Relaxed crystal structures

PbF2 (Fm-3m), relaxed in HSE06:
{"group": "Fm-3m", "cell": {"a": 5.952}, "sites": [["Pb", "4a", 0, 0, 0], ["F", "8c", 0.25, 0.25, 0.25]]}

PbF2 (Pnma), relaxed in HSE06:
{"group": "Pnma", "cell": {"a": 6.52, "b": 3.916, "c": 7.81}, "sites": [["Pb", "4c", 0.2572, 0.25, 0.0959], ["F", "4c", 0.8586, 0.25, 0.0664], ["F", "4c", 0.4798, 0.25, 0.8563]]}

PbF2 (P-62m), relaxed in HSE06:
{"group": "P-62m", "cell": {"a": 6.563, "c": 3.809}, "sites": [["Pb", "1b", 0, 0, 0.5], ["Pb", "2c", "1/3", "2/3", 0], ["F", "3f", 0.2584, 0, 0], ["F", "3g", 0.5877, 0, 0.5]]}

PbF2 (P63mc), relaxed in HSE06:
{"group": "P6_3mc", "cell": {"a": 4.142, "c": 7.111}, "sites": [["Pb", "2b", "1/3", "2/3", 0], ["F", "2b", "1/3", "2/3", 0.3328], ["F", "2a", 0, 0, 0.0892]]}

PbF2 (P4/nmm), relaxed in HSE06:
{"group": "P4/nmm", "origin": 2, "cell": {"a": 3.822, "c": 6.544}, "sites": [["Pb", "2c", 0.25, 0.25, 0.2417], ["F", "2a", 0.75, 0.25, 0], ["F", "2c", 0.25, 0.25, 0.6452]]}

PbF2 (P21/m), relaxed in HSE06:
{"group": "P2_1/m", "cell": {"a": 4.338, "b": 3.937, "c": 6.545, "beta": 96.9}, "sites": [["Pb", "2e", 0.3356, 0.25, 0.2307], ["F", "2e", 0.7444, 0.25, 0.0313], ["F", "2e", 0.3793, 0.25, 0.6315]]}

PbF2 (P31m), relaxed in HSE06:
{"group": "P31m", "cell": {"a": 6.565, "c": 3.887}, "sites": [["Pb", "1a", 0, 0, 0.53], ["Pb", "2b", "1/3", "2/3", 0.0839], ["F", "3c", 0.2569, 0, 0.0166], ["F", "3c", 0.5887, 0, 0.488]]}
